Relaxed point defects in Na6Mg3Si4Se12 (P2)

Each is one defect in a periodic cell, named by the atoms that it adds and removes. Nearby atoms may have rearranged, and its site needn't be the most stable one. Unless it was free, the lattice is the bulk crystal's, which may come from another functional.

Se in place of one Na atom (Mg9Na17Se37Si12, charge -1), relaxed in r2SCAN+rVV10:
75
Lattice="0 -11.5751 0 -8.8846 0 7.4673 -11.1352 0 -7.4909" pbc="T T T"
Si -11.137 -0.056 -6.436
Se -9.901 -9.843 -5.856
Se -10.058 -1.997 -5.877
Se -10.011 -5.619 -5.763
Na -9.334 -7.832 -3.874
Na -5.661 -9.602 -3.768
Se -12.269 -7.881 -3.786
Na -5.627 -5.786 -3.766
Na -8.864 -3.696 -3.751
Na -15.394 -0.107 -3.792
Na -15.185 -7.842 -3.659
Na -12.241 -5.132 -3.75
Na -9.093 -0.104 -3.726
Se -17.573 -7.707 -1.883
Se -4.371 -7.728 -1.858
Se -7.876 -9.786 -1.809
Se -7.853 -5.71 -1.795
Se -14.475 -5.619 -1.754
Se -17.811 -3.872 -1.763
Se -4.521 -3.873 -1.805
Se -17.796 -0.076 -1.818
Se -4.514 -0.018 -1.782
Se -14.589 -9.842 -1.665
Se -11.096 -3.846 -1.597
Se -14.426 -1.995 -1.641
Se -7.824 -1.976 -1.632
Se -11.134 -0.006 -1.603
Se -11.025 -7.755 -1.463
Si -16.649 -5.753 -1.161
Si -3.37 -5.769 -1.242
Si -6.716 -0.043 -1.154
Si -13.349 -0.052 -1.083
Si -9.985 -5.767 -1.046
Mg -3.343 -9.774 -0.12
Mg -3.336 -1.899 -0.087
Mg -16.685 -9.814 -0.026
Na -6.674 -7.762 -0.013
Mg -13.347 -3.895 0.045
Mg -6.68 -3.908 -0.011
Mg -16.683 -1.946 -0.023
Mg -10.012 -9.751 0.09
Na -13.458 -7.758 0.073
Mg -10.018 -1.889 0.061
Si -3.367 -5.762 1.026
Si -16.719 -5.75 1.114
Si -6.638 -0.042 1.124
Si -9.981 -5.767 1.222
Si -13.37 -0.093 1.19
Se -2.321 -7.758 1.421
Se -2.25 -3.848 1.58
Se -5.533 -1.976 1.605
Se -2.216 -0.016 1.577
Se -15.552 -3.872 1.719
Se -12.234 -2.006 1.704
Se -5.47 -9.789 1.778
Se -15.804 -7.706 1.834
Se -8.975 -7.724 1.838
Se -12.173 -5.698 1.839
Se -5.495 -5.715 1.78
Se -8.831 -3.871 1.784
Se -15.574 -0.075 1.767
Se -8.839 -0.006 1.752
Se -12.222 -9.822 1.862
Na -7.693 -9.606 3.742
Na -11.116 -7.827 3.721
Na -7.727 -5.78 3.749
Na -11.117 -3.722 3.722
Na -4.491 -3.69 3.724
Na -11.116 -0.18 3.72
Se -10.014 -9.824 5.584
Se -10.064 -5.698 5.607
Se -10.004 -2.009 5.739
Si -8.865 -0.097 6.251
Na -8.768 -7.753 7.364
Mg -8.885 -3.895 7.395

Se in place of one Na atom (Mg9Na17Se37Si12, charge -3), loosely relaxed in r2SCAN+rVV10:
75
Lattice="0 -11.5751 0 -8.8846 0 7.4673 -11.1352 0 -7.4909" pbc="T T T"
Mg -11.142 -3.742 -7.45
Si -11.298 -11.323 -6.109
Se -9.558 -9.641 -6.133
Se -10.106 -1.828 -5.832
Se -9.988 -5.581 -5.718
Se -11.972 -10.408 -4.148
Na -9.241 -7.956 -3.954
Na -14.831 -11.445 -3.94
Na -5.71 -9.555 -3.771
Na -12.247 -5.804 -3.776
Na -5.648 -5.718 -3.756
Na -9.001 -3.553 -3.781
Na -9.311 -11.468 -3.715
Na -15.429 -7.83 -3.723
Se -4.624 -11.557 -1.928
Se -17.623 -7.634 -1.913
Se -7.914 -9.727 -1.78
Se -11.033 -7.679 -1.751
Se -4.376 -7.714 -1.82
Se -14.478 -5.6 -1.793
Se -7.872 -5.641 -1.784
Se -4.532 -3.924 -1.822
Se -17.829 -0.065 -1.794
Se -11.172 -3.856 -1.655
Se -17.805 -3.831 -1.745
Se -14.392 -9.706 -1.649
Se -14.449 -1.884 -1.613
Se -7.879 -1.949 -1.628
Se -11.032 -0.124 -1.311
Si -3.346 -5.786 -1.169
Si -16.662 -5.719 -1.167
Si -6.758 -0.017 -1.169
Si -10.037 -5.764 -1.103
Si -13.274 -0.014 -1.018
Mg -3.404 -2.05 -0.346
Mg -16.554 -9.825 -0.236
Mg -3.362 -9.738 -0.113
Na -19.981 -7.713 -0.037
Na -6.698 -7.721 0.005
Mg -6.726 -3.861 -0.023
Mg -13.37 -3.821 0.021
Mg -16.774 -1.815 0.036
Mg -10.034 -9.67 0.077
Na -13.32 -7.668 0.058
Mg -10.024 -1.962 0.208
Si -3.34 -5.795 1.105
Si -16.686 -5.709 1.125
Se -2.538 -0.268 1.096
Si -6.658 -0.044 1.12
Si -10.021 -5.753 1.172
Si -13.367 -0.057 1.252
Se -5.628 -2.008 1.581
Se -2.235 -3.878 1.661
Se -15.583 -3.784 1.694
Se -15.562 -11.567 1.781
Se -8.846 -11.544 1.775
Se -5.531 -9.765 1.791
Se -9.016 -7.694 1.824
Se -2.333 -7.717 1.757
Se -15.628 -7.562 1.842
Se -12.186 -5.655 1.846
Se -5.521 -5.664 1.762
Se -8.854 -3.88 1.782
Se -12.283 -2.004 1.805
Se -12.203 -9.775 1.906
Na -7.724 -5.726 3.744
Na -4.424 -3.576 3.713
Na -7.73 -9.667 3.781
Na -11.106 -7.784 3.772
Na -11.071 -3.693 3.777
Na -11.047 -0.13 3.78
Se -10.022 -9.746 5.626
Se -10.053 -5.658 5.658
Se -9.887 -1.948 5.744
Si -8.875 -11.55 6.513

Se in place of one Na atom (Mg9Na17Se37Si12, charge +2, atomic moments summing to 0.6 μB), relaxed in r2SCAN+rVV10:
75
Lattice="0 -11.5751 0 -8.8846 0 7.4673 -11.1352 0 -7.4909" pbc="T T T"
Si -11.175 -0.166 -6.389
Se -10.039 -2.098 -5.917
Se -10.002 -9.893 -5.766
Se -9.785 -5.982 -5.253
Na -12.283 -9.673 -3.824
Se -8.927 -7.762 -3.784
Na -5.524 -9.653 -3.701
Na -5.529 -5.732 -3.694
Na -12.373 -5.571 -3.722
Na -8.817 -3.594 -3.71
Na -8.918 -0.148 -3.741
Se -10.815 -7.576 -2.095
Se -14.496 -9.773 -1.835
Se -7.85 -9.724 -1.766
Se -4.337 -7.701 -1.784
Se -11.136 -3.775 -1.766
Se -17.82 -0.038 -1.775
Se -11.127 -11.506 -1.712
Se -4.467 -11.54 -1.721
Se -17.701 -7.737 -1.733
Se -14.535 -5.688 -1.732
Se -7.751 -5.531 -1.749
Se -17.848 -3.914 -1.66
Se -4.471 -3.85 -1.716
Se -14.449 -1.972 -1.675
Se -7.784 -1.937 -1.633
Si -9.935 -5.606 -1.185
Si -13.343 -0.038 -1.162
Si -16.715 -5.806 -1.087
Si -3.344 -5.756 -1.139
Si -6.665 -0.02 -1.149
Mg -16.687 -9.78 -0.094
Mg -3.338 -9.657 0.001
Na -13.341 -7.778 -0.037
Na -0.038 -7.754 0.013
Na -6.646 -7.671 0.029
Mg -13.328 -3.855 -0.017
Mg -16.677 -1.924 -0.046
Mg -10.005 -1.888 0.006
Mg -3.38 -1.91 -0.035
Mg -9.962 -9.787 0.092
Mg -6.636 -3.83 0.081
Si -10.037 -5.771 1.092
Si -3.332 -5.759 1.139
Si -13.356 -0.045 1.111
Si -6.661 -0.003 1.135
Si -16.567 -5.777 1.198
Se -12.234 -1.96 1.631
Se -5.551 -1.936 1.643
Se -9.036 -7.716 1.712
Se -12.22 -5.702 1.71
Se -8.905 -3.879 1.707
Se -2.155 -3.86 1.667
Se -15.572 0 1.675
Se -8.859 -0.019 1.743
Se -2.232 -0.042 1.668
Se -12.202 -9.766 1.76
Se -5.497 -9.756 1.807
Se -2.318 -7.686 1.811
Se -5.491 -5.643 1.835
Se -15.521 -3.861 1.766
Se -15.678 -7.778 1.866
Na -7.771 -9.592 3.717
Na -11.118 -7.78 3.71
Na -4.462 -7.76 3.748
Na -7.786 -5.728 3.722
Na -11.172 -3.719 3.697
Na -11.153 -0.104 3.689
Na -4.427 -0.148 3.718
Na -4.476 -3.667 3.752
Se -10.037 -9.758 5.657
Se -10.047 -5.687 5.666
Se -10.073 -1.895 5.696
Si -8.894 -0.03 6.275
Mg -9.08 -3.726 7.227

Se in place of one Na atom (Mg9Na17Se37Si12, charge -2, atomic moments summing to 0.6 μB), loosely relaxed in r2SCAN+rVV10:
75
Lattice="0 -11.5751 0 -8.8846 0 7.4673 -11.1352 0 -7.4909" pbc="T T T"
Si -11.21 -11.484 -6.166
Se -9.773 -9.658 -5.947
Se -10 -1.924 -5.908
Se -9.984 -5.622 -5.733
Se -12.087 -11.234 -4.012
Na -9.069 -7.853 -3.86
Na -15.121 -0.011 -3.927
Na -5.7 -9.567 -3.76
Na -12.233 -5.797 -3.773
Na -5.626 -5.685 -3.78
Na -15.55 -3.608 -3.771
Na -8.962 -3.605 -3.779
Na -15.423 -7.858 -3.723
Na -9.164 -0.008 -3.698
Se -4.586 -11.526 -1.876
Se -17.63 -7.658 -1.887
Se -7.905 -9.722 -1.781
Se -11.027 -7.685 -1.774
Se -4.391 -7.638 -1.849
Se -14.474 -5.62 -1.808
Se -7.864 -5.628 -1.801
Se -17.796 -3.843 -1.779
Se -4.51 -3.85 -1.795
Se -17.806 -0.021 -1.767
Se -14.498 -9.741 -1.67
Se -11.159 -3.836 -1.679
Se -14.435 -1.913 -1.599
Se -7.855 -1.934 -1.637
Se -11.053 -11.553 -1.274
Si -6.737 -11.574 -1.164
Si -16.656 -5.731 -1.184
Si -3.341 -5.721 -1.172
Si -10.034 -5.756 -1.129
Si -13.33 -11.57 -1.02
Mg -3.382 -9.552 -0.205
Mg -3.379 -1.992 -0.2
Mg -16.648 -9.756 -0.088
Na -13.333 -7.7 0.028
Na -6.709 -7.678 -0.017
Mg -19.995 -3.795 -0.031
Mg -13.354 -3.843 0.016
Mg -6.699 -3.843 -0.021
Mg -16.713 -1.851 -0.023
Mg -10.015 -9.591 0.135
Mg -10.016 -1.942 0.153
Se -2.52 -11.558 1.096
Si -3.328 -5.755 1.106
Si -16.687 -5.724 1.103
Si -6.667 -0.007 1.122
Si -10.018 -5.729 1.151
Si -13.39 -0.036 1.252
Se -5.592 -1.958 1.603
Se -2.329 -7.69 1.726
Se -15.561 -3.823 1.694
Se -2.207 -3.839 1.671
Se -8.858 -11.546 1.766
Se -5.565 -9.714 1.776
Se -9.002 -7.662 1.821
Se -15.658 -7.619 1.797
Se -12.183 -5.648 1.822
Se -5.504 -5.64 1.762
Se -8.855 -3.854 1.761
Se -12.284 -1.978 1.769
Se -15.596 -0.002 1.789
Se -12.235 -9.755 1.921
Na -7.722 -5.726 3.737
Na -7.725 -9.653 3.765
Na -11.102 -7.77 3.762
Na -11.079 -3.661 3.761
Na -11.074 -0.125 3.771
Se -9.988 -9.748 5.608
Se -10.051 -5.644 5.643
Se -9.936 -1.945 5.783
Si -8.861 0 6.459
Na -8.849 -7.704 7.42

Se in place of one Mg atom (Mg8Na18Se37Si12, charge +2), relaxed in r2SCAN+rVV10:
75
Lattice="0 -11.5751 0 -8.8846 0 7.4673 -11.1352 0 -7.4909" pbc="T T T"
Se -11.131 -3.876 -7.488
Si -11.168 -0.041 -6.358
Se -10.016 -2 -5.883
Se -10.023 -5.676 -5.761
Se -9.945 -9.852 -5.645
Na -12.229 -9.626 -3.714
Na -12.243 -5.739 -3.701
Na -5.567 -5.7 -3.745
Na -8.886 -3.699 -3.706
Na -8.865 -0.129 -3.659
Na -8.865 -7.839 -3.638
Se -14.517 -9.776 -1.823
Se -7.795 -9.767 -1.786
Se -17.716 -7.711 -1.818
Se -11.023 -7.689 -1.792
Se -4.257 -7.685 -1.806
Se -7.824 -5.676 -1.8
Se -14.565 -5.618 -1.848
Se -11.133 -11.558 -1.713
Se -4.446 -11.55 -1.712
Se -11.146 -3.856 -1.741
Se -17.87 -3.84 -1.706
Se -4.453 -3.839 -1.73
Se -14.439 -1.973 -1.679
Se -7.768 -1.968 -1.657
Se -17.796 -0.002 -1.734
Si -16.712 -5.79 -1.168
Si -13.345 -0.032 -1.158
Si -10.005 -5.75 -1.15
Si -3.342 -5.724 -1.126
Si -6.661 -0.044 -1.138
Mg -16.658 -9.684 -0.036
Mg -10.009 -9.664 -0.011
Mg -3.358 -9.682 0.011
Na -13.375 -7.716 -0.02
Na -6.645 -7.714 0.001
Mg -13.319 -3.877 -0.011
Mg -6.696 -3.876 -0.013
Mg -16.595 -1.871 -0.021
Mg -10.008 -1.91 -0.012
Mg -3.423 -1.87 -0.004
Si -3.306 -5.788 1.146
Si -16.678 -5.722 1.103
Si -10.012 -5.749 1.128
Si -13.356 -0.045 1.114
Si -6.672 -0.03 1.135
Se -12.248 -1.968 1.634
Se -15.571 -11.552 1.688
Se -8.884 -11.558 1.689
Se -8.87 -3.855 1.717
Se -15.564 -3.839 1.705
Se -2.144 -3.839 1.681
Se -5.579 -1.971 1.656
Se -2.219 -0.002 1.709
Se -12.221 -9.768 1.761
Se -5.498 -9.775 1.798
Se -15.763 -7.682 1.784
Se -8.996 -7.688 1.771
Se -2.302 -7.71 1.794
Se -12.193 -5.678 1.779
Se -5.453 -5.617 1.827
Na -11.152 -7.84 3.617
Na -11.152 -0.131 3.636
Na -14.45 -9.604 3.719
Na -7.786 -9.627 3.69
Na -4.441 -7.793 3.733
Na -7.775 -5.738 3.68
Na -11.129 -3.699 3.684
Na -4.443 -3.623 3.735
Na -4.44 -0.132 3.733
Se -10.067 -9.854 5.619
Se -9.997 -5.675 5.74
Se -10.001 -2.003 5.861
Si -8.847 -0.044 6.332
Na -8.884 -7.843 7.466

Se in place of one Mg atom (Mg8Na18Se37Si12, charge -2), loosely relaxed in r2SCAN+rVV10:
75
Lattice="0 -11.5751 0 -8.8846 0 7.4673 -11.1352 0 -7.4909" pbc="T T T"
Si -11.161 -0.12 -6.254
Se -9.956 -9.821 -5.711
Se -9.92 -5.679 -5.746
Se -10.895 -1.692 -4.505
Na -8.742 -3.639 -3.909
Na -12.213 -9.651 -3.782
Na -15.51 -7.786 -3.764
Na -8.897 -7.778 -3.829
Na -12.183 -5.647 -3.798
Na -15.548 -3.681 -3.771
Na -8.741 -0.041 -3.76
Na -15.574 -0.163 -3.726
Se -14.466 -5.682 -1.86
Se -14.189 -1.969 -1.878
Se -17.885 -11.536 -1.812
Se -4.466 -11.544 -1.754
Se -14.462 -9.794 -1.844
Se -7.781 -9.727 -1.799
Se -17.607 -7.778 -1.822
Se -10.962 -7.691 -1.825
Se -4.338 -7.691 -1.829
Se -7.785 -5.659 -1.845
Se -4.452 -3.857 -1.775
Se -11.097 -3.883 -1.707
Se -7.76 -1.949 -1.674
Se -11.043 -11.439 -1.626
Si -16.667 -5.771 -1.224
Si -9.948 -5.763 -1.164
Si -3.311 -5.749 -1.199
Si -13.287 -0.055 -1.173
Si -6.654 -0.018 -1.156
Mg -16.668 -9.842 -0.051
Mg -3.337 -9.631 -0.071
Na -19.951 -7.765 -0.062
Mg -13.401 -3.822 -0.068
Mg -9.958 -9.629 0.018
Na -13.329 -7.726 -0.038
Na -6.64 -7.694 -0.026
Mg -6.638 -3.873 -0.049
Mg -9.998 -1.902 -0.041
Mg -3.309 -1.863 -0.012
Se -18.45 -2.064 0.966
Si -16.602 -5.768 1.073
Si -9.961 -5.763 1.113
Si -3.299 -5.743 1.076
Si -13.323 -0.017 1.111
Si -6.648 -0.023 1.119
Se -2.339 -11.419 1.585
Se -2.149 -3.859 1.63
Se -12.194 -1.957 1.607
Se -5.544 -1.962 1.61
Se -8.853 -11.569 1.684
Se -15.696 -7.781 1.692
Se -2.301 -7.677 1.74
Se -5.469 -5.657 1.738
Se -8.815 -3.865 1.682
Se -15.456 -11.509 1.762
Se -12.097 -9.764 1.765
Se -5.53 -9.745 1.786
Se -8.943 -7.702 1.767
Se -12.124 -5.67 1.762
Se -15.387 -3.996 1.752
Na -14.4 -9.592 3.661
Na -11.085 -7.789 3.697
Na -14.408 -5.817 3.676
Na -7.719 -5.816 3.678
Na -11.071 -3.675 3.684
Na -11.088 -0.147 3.708
Na -7.785 -9.639 3.761
Se -6.676 -3.974 5.543
Se -10.029 -5.7 5.591
Se -10.08 -9.773 5.671
Se -10.042 -1.937 5.79
Si -8.888 -0.031 6.386
Mg -8.779 -3.922 7.286

Se in place of one Mg atom (Mg8Na18Se37Si12, charge -4), loosely relaxed in r2SCAN+rVV10:
75
Lattice="0 -11.5751 0 -8.8846 0 7.4673 -11.1352 0 -7.4909" pbc="T T T"
Si -11.154 -11.526 -6.451
Se -10.023 -1.873 -5.953
Se -10.029 -5.587 -5.761
Se -10.155 -9.686 -5.702
Na -8.345 -0.049 -4.264
Na -8.958 -7.758 -3.821
Na -8.927 -3.581 -3.803
Na -12.044 -9.809 -3.735
Na -15.509 -7.817 -3.67
Na -12.251 -5.75 -3.747
Na -15.594 -3.67 -3.741
Na -15.549 -0.106 -3.737
Se -14.217 -9.823 -2.133
Se -11.11 -3.898 -1.856
Se -7.868 -9.789 -1.836
Se -11.029 -7.694 -1.82
Se -4.366 -7.671 -1.758
Se -7.817 -5.66 -1.814
Se -14.523 -5.642 -1.803
Se -17.829 -3.797 -1.794
Se -4.485 -3.828 -1.677
Se -14.45 -1.952 -1.729
Se -11.081 -0.048 -1.674
Se -7.72 -1.965 -1.605
Se -4.423 -11.39 -1.387
Si -10.003 -5.764 -1.195
Si -16.735 -5.725 -1.197
Si -3.344 -5.74 -1.15
Si -6.673 -11.562 -1.091
Si -13.319 -0.043 -1.067
Mg -16.71 -1.517 -0.198
Na -13.686 -7.911 -0.064
Mg -9.942 -1.905 -0.094
Mg -10.154 -9.735 0.008
Na -6.723 -7.742 -0.026
Mg -6.675 -3.891 0.011
Mg -13.328 -3.785 -0.01
Mg -3.385 -1.855 0.069
Mg -3.336 -9.583 0.158
Se -15.946 -10.775 0.776
Si -10.033 -5.772 1.09
Si -3.328 -5.733 1.127
Si -16.701 -5.627 1.095
Si -6.742 -11.562 1.189
Si -13.8 -11.535 1.222
Se -11.967 -2.063 1.341
Se -15.653 -3.646 1.572
Se -8.938 -11.544 1.74
Se -12.3 -9.751 1.706
Se -9.05 -7.734 1.731
Se -12.209 -5.762 1.718
Se -8.812 -3.941 1.707
Se -2.209 -3.836 1.725
Se -5.616 -1.935 1.691
Se -2.222 -0.009 1.681
Se -2.296 -7.648 1.792
Se -5.501 -5.668 1.777
Se -5.578 -9.723 1.877
Se -15.611 -7.34 2.026
Se -14.427 -0.915 3.187
Na -14.529 -9.597 3.632
Na -11.243 -7.839 3.623
Na -14.475 -5.322 3.636
Na -11.167 -3.632 3.564
Na -7.776 -5.709 3.72
Na -11.571 -0.244 3.66
Na -7.86 -9.539 3.766
Se -6.95 -0.203 5.306
Se -6.592 -7.585 5.53
Se -10.173 -9.775 5.607
Se -10.08 -5.652 5.612
Se -10.186 -1.972 5.829
Si -8.977 -0.048 6.206
Na -8.815 -7.731 7.359
Mg -8.869 -3.807 7.386

Se in place of one Mg atom (Mg8Na18Se37Si12, charge -1, atomic moments summing to 0.6 μB), loosely relaxed in r2SCAN+rVV10:
75
Lattice="0 -11.5751 0 -8.8846 0 7.4673 -11.1352 0 -7.4909" pbc="T T T"
Si -11.175 -0.021 -6.209
Se -9.93 -9.779 -5.704
Se -9.955 -5.645 -5.738
Se -10.831 -1.747 -4.657
Na -15.516 -7.774 -3.758
Na -8.874 -7.751 -3.777
Na -12.22 -5.659 -3.774
Na -15.547 -3.697 -3.765
Na -8.736 -3.722 -3.767
Na -12.212 -9.575 -3.749
Na -15.57 -0.194 -3.712
Na -8.727 -0.036 -3.743
Se -14.17 -1.971 -1.897
Se -14.461 -9.796 -1.85
Se -7.761 -9.729 -1.79
Se -17.613 -7.799 -1.808
Se -10.964 -7.681 -1.822
Se -4.345 -7.699 -1.84
Se -14.48 -5.683 -1.836
Se -7.771 -5.689 -1.809
Se -4.461 -3.858 -1.782
Se -17.851 -0.005 -1.78
Se -4.442 -11.558 -1.737
Se -11.031 -11.444 -1.658
Se -11.087 -3.863 -1.747
Se -7.753 -1.945 -1.663
Si -16.686 -5.779 -1.235
Si -3.326 -5.758 -1.207
Si -9.952 -5.748 -1.172
Si -13.272 -0.054 -1.188
Si -6.637 -0.019 -1.147
Mg -16.617 -9.814 -0.062
Mg -3.353 -9.617 -0.08
Na -19.962 -7.731 -0.066
Mg -13.412 -3.802 -0.076
Mg -9.952 -9.628 0.004
Na -13.328 -7.736 -0.035
Na -6.625 -7.717 0.006
Mg -6.646 -3.883 -0.032
Mg -9.992 -1.891 -0.035
Mg -3.339 -1.905 -0.018
Se -18.363 -2.041 0.853
Si -3.308 -5.753 1.069
Si -16.654 -5.746 1.059
Si -9.991 -5.745 1.106
Si -13.315 -0.015 1.099
Si -6.636 -0.037 1.127
Se -2.317 -11.41 1.616
Se -2.15 -3.87 1.618
Se -12.201 -1.96 1.6
Se -5.541 -1.979 1.622
Se -8.839 -11.552 1.694
Se -15.692 -7.716 1.717
Se -2.308 -7.686 1.73
Se -12.169 -5.657 1.735
Se -5.471 -5.667 1.748
Se -15.524 -3.882 1.693
Se -8.837 -3.858 1.687
Se -15.451 -11.471 1.755
Se -12.088 -9.772 1.76
Se -5.487 -9.778 1.809
Se -8.976 -7.691 1.76
Na -14.434 -5.737 3.647
Na -14.391 -9.585 3.67
Na -11.109 -7.798 3.689
Na -7.74 -5.841 3.655
Na -11.087 -3.688 3.674
Na -11.085 -0.163 3.707
Na -7.767 -9.642 3.766
Se -6.702 -4 5.505
Se -10.049 -5.721 5.568
Se -10.033 -9.826 5.731
Se -10.03 -1.973 5.826
Si -8.851 -0.099 6.386
Mg -8.787 -3.985 7.265

Se in place of one Mg atom (Mg8Na18Se37Si12, charge -3, atomic moments summing to 0.6 μB), loosely relaxed in r2SCAN+rVV10:
75
Lattice="0 -11.5751 0 -8.8846 0 7.4673 -11.1352 0 -7.4909" pbc="T T T"
Si -11.16 -11.544 -6.418
Se -10.04 -1.9 -5.927
Se -10.012 -5.599 -5.76
Se -10.149 -9.715 -5.644
Na -8.596 -0.036 -4.082
Na -8.962 -7.741 -3.83
Na -12.246 -5.724 -3.765
Na -8.93 -3.596 -3.806
Na -12.177 -9.729 -3.744
Na -15.525 -7.801 -3.694
Na -15.569 -0.119 -3.747
Se -14.341 -9.82 -2.015
Se -7.85 -9.757 -1.822
Se -11.032 -7.683 -1.824
Se -4.365 -7.667 -1.786
Se -14.521 -5.646 -1.824
Se -7.833 -5.647 -1.822
Se -11.128 -3.871 -1.818
Se -17.828 -3.787 -1.792
Se -14.406 -1.971 -1.757
Se -4.489 -3.822 -1.715
Se -11.074 -0.019 -1.722
Se -7.748 -1.947 -1.622
Se -4.426 -11.445 -1.45
Si -16.729 -5.725 -1.211
Si -10.012 -5.75 -1.19
Si -3.347 -5.731 -1.17
Si -6.678 -11.56 -1.103
Si -13.307 -0.043 -1.127
Mg -16.731 -1.698 -0.224
Na -19.917 -7.762 -0.105
Na -13.559 -7.833 -0.056
Mg -9.971 -1.874 -0.086
Mg -10.102 -9.707 -0.024
Na -6.705 -7.719 -0.027
Mg -6.682 -3.875 -0.009
Mg -13.351 -3.821 -0.037
Mg -3.325 -9.601 0.105
Mg -3.375 -1.867 0.064
Se -15.876 -11.028 0.87
Si -10.036 -5.754 1.091
Si -16.692 -5.663 1.081
Si -3.341 -5.731 1.11
Si -6.727 -11.568 1.174
Si -13.563 -0.068 1.188
Se -12.048 -2.007 1.413
Se -15.631 -3.69 1.572
Se -8.929 -11.53 1.721
Se -12.25 -9.772 1.705
Se -9.04 -7.703 1.734
Se -12.212 -5.723 1.727
Se -8.855 -3.888 1.689
Se -2.214 -3.839 1.712
Se -5.619 -1.944 1.675
Se -2.24 -0.001 1.682
Se -5.563 -9.728 1.847
Se -2.311 -7.651 1.772
Se -5.514 -5.656 1.759
Se -15.625 -7.422 1.952
Se -14.622 -0.767 3.134
Na -14.51 -9.518 3.635
Na -11.197 -7.816 3.646
Na -11.147 -3.647 3.618
Na -7.78 -5.679 3.697
Na -14.497 -5.438 3.655
Na -4.453 -3.675 3.733
Na -11.442 -0.174 3.713
Na -7.838 -9.541 3.759
Se -6.894 -0.132 5.396
Se -6.604 -7.565 5.508
Se -10.146 -9.77 5.622
Se -10.072 -5.663 5.62
Se -10.151 -1.963 5.826
Si -8.95 -0.042 6.239
Mg -8.881 -3.82 7.4

Se in place of one Si atom (Mg9Na18Se37Si11, charge +2), loosely relaxed in r2SCAN+rVV10:
75
Lattice="0 -11.5751 0 -8.8846 0 7.4673 -11.1352 0 -7.4909" pbc="T T T"
Se -11.179 -0.06 -6.164
Se -9.935 -2.071 -5.876
Se -9.81 -9.739 -5.74
Se -9.975 -5.538 -5.689
Na -12.289 -9.557 -3.76
Na -12.235 -5.674 -3.765
Na -15.494 -7.725 -3.737
Na -15.518 -3.778 -3.747
Na -8.796 -3.706 -3.675
Na -8.821 -0.152 -3.738
Na -8.896 -7.718 -3.623
Na -15.787 -0.419 -3.527
Se -14.538 -9.833 -1.853
Se -4.346 -7.646 -1.855
Se -11.117 -11.545 -1.752
Se -4.48 -11.548 -1.776
Se -7.817 -9.767 -1.776
Se -17.658 -7.698 -1.84
Se -11.037 -7.7 -1.794
Se -14.48 -5.699 -1.8
Se -7.83 -5.695 -1.798
Se -17.797 -3.846 -1.771
Se -4.508 -3.838 -1.779
Se -11.134 -3.868 -1.737
Se -14.383 -2.021 -1.664
Se -17.849 -11.57 -1.601
Se -7.787 -1.963 -1.648
Si -16.662 -5.75 -1.185
Si -3.332 -5.697 -1.175
Si -13.319 -0.057 -1.165
Si -6.667 -0.039 -1.16
Si -10.014 -5.767 -1.142
Mg -3.297 -9.472 -0.301
Mg -16.58 -9.659 -0.081
Mg -10.028 -1.946 -0.051
Mg -10.023 -9.637 -0.026
Na -13.369 -7.761 -0.005
Na -6.653 -7.715 -0.033
Na -19.954 -7.624 -0.018
Mg -6.724 -3.958 -0.026
Mg -13.288 -3.925 -0.002
Mg -16.557 -1.984 -0.034
Mg -3.543 -1.921 -0.007
Si -10.007 -5.766 1.136
Si -16.696 -5.737 1.096
Si -3.334 -5.697 1.105
Si -6.685 -0.207 1.111
Si -13.318 -0.058 1.11
Se -12.185 -1.969 1.625
Se -3.056 -11.136 1.726
Se -2.305 -7.632 1.715
Se -15.507 -3.879 1.696
Se -8.883 -3.86 1.705
Se -2.222 -3.774 1.681
Se -5.66 -2.124 1.674
Se -15.536 -0.016 1.655
Se -8.817 -11.474 1.764
Se -5.228 -10.039 1.839
Se -12.173 -9.791 1.791
Se -15.802 -7.733 1.782
Se -8.979 -7.718 1.772
Se -12.185 -5.707 1.787
Se -5.502 -5.729 1.776
Na -14.476 -9.631 3.67
Na -11.126 -7.76 3.683
Na -14.456 -5.73 3.693
Na -7.748 -5.685 3.708
Na -11.112 -3.688 3.703
Na -11.109 -0.161 3.711
Na -7.768 -9.572 3.775
Se -10.042 -5.647 5.623
Se -9.959 -9.761 5.747
Se -10.055 -1.913 5.97
Si -8.893 -0.047 6.385
Mg -8.901 -3.927 7.385
